Relaxed point defects in Sc6V26C27 (Pm-3m)

Each is one defect in a periodic cell, named by the atoms that it adds and removes. Nearby atoms may have rearranged, and its site needn't be the most stable one. Unless it was free, the lattice is the bulk crystal's, which may come from another functional.

One interstitial H atom (C27HSc6V26, net moment 0.6 μB), relaxed in r2SCAN with the lattice free:
60
Lattice="8.4269 0 0 0 8.4269 0 8.4269 8.4269 8.4268" pbc="T T T"
V 4.211 4.215 2.026
V 2.129 2.133 2.123
C 4.211 2.118 2.107
V 6.292 2.133 2.123
C 2.113 4.215 2.107
C 6.308 4.215 2.107
V 2.129 6.296 2.123
C 4.211 6.312 2.107
V 6.292 6.296 2.123
C 8.424 2.175 2.165
C 8.424 6.254 2.165
C 2.171 8.428 2.165
C 6.25 8.428 2.165
V 8.424 4.215 2.25
V 4.211 8.428 2.25
Sc 8.424 8.428 2.307
V 6.388 4.215 4.204
C 8.424 4.215 4.204
V 10.46 4.215 4.204
V 8.424 6.169 4.204
C 6.308 6.312 4.204
C 10.54 6.312 4.204
V 4.211 6.392 4.204
C 4.211 8.428 4.204
V 6.165 8.428 4.204
V 10.683 8.428 4.204
V 4.211 10.464 4.204
C 6.308 10.545 4.204
C 10.54 10.545 4.204
V 8.424 10.687 4.204
Sc 8.424 8.428 6.101
C 8.424 6.254 6.244
C 6.25 8.428 6.244
C 10.598 8.428 6.244
V 12.637 8.428 6.158
C 8.424 10.602 6.244
V 8.424 12.642 6.158
V 6.292 6.296 6.286
V 10.556 6.296 6.286
C 12.637 6.312 6.301
C 12.637 10.544 6.301
V 6.292 10.56 6.286
V 10.556 10.56 6.286
C 6.308 12.642 6.301
C 10.54 12.642 6.301
V 12.637 12.642 6.383
H 8.424 8.428 8.418
Sc 10.74 8.428 8.418
Sc 14.535 8.428 8.418
C 10.598 10.602 8.418
C 14.677 10.602 8.418
Sc 8.424 10.744 8.418
V 12.637 10.688 8.418
V 10.683 12.642 8.418
C 12.637 12.642 8.418
V 14.591 12.642 8.418
Sc 8.424 14.54 8.418
V 12.637 14.596 8.418
C 10.598 14.681 8.418
C 14.677 14.681 8.418
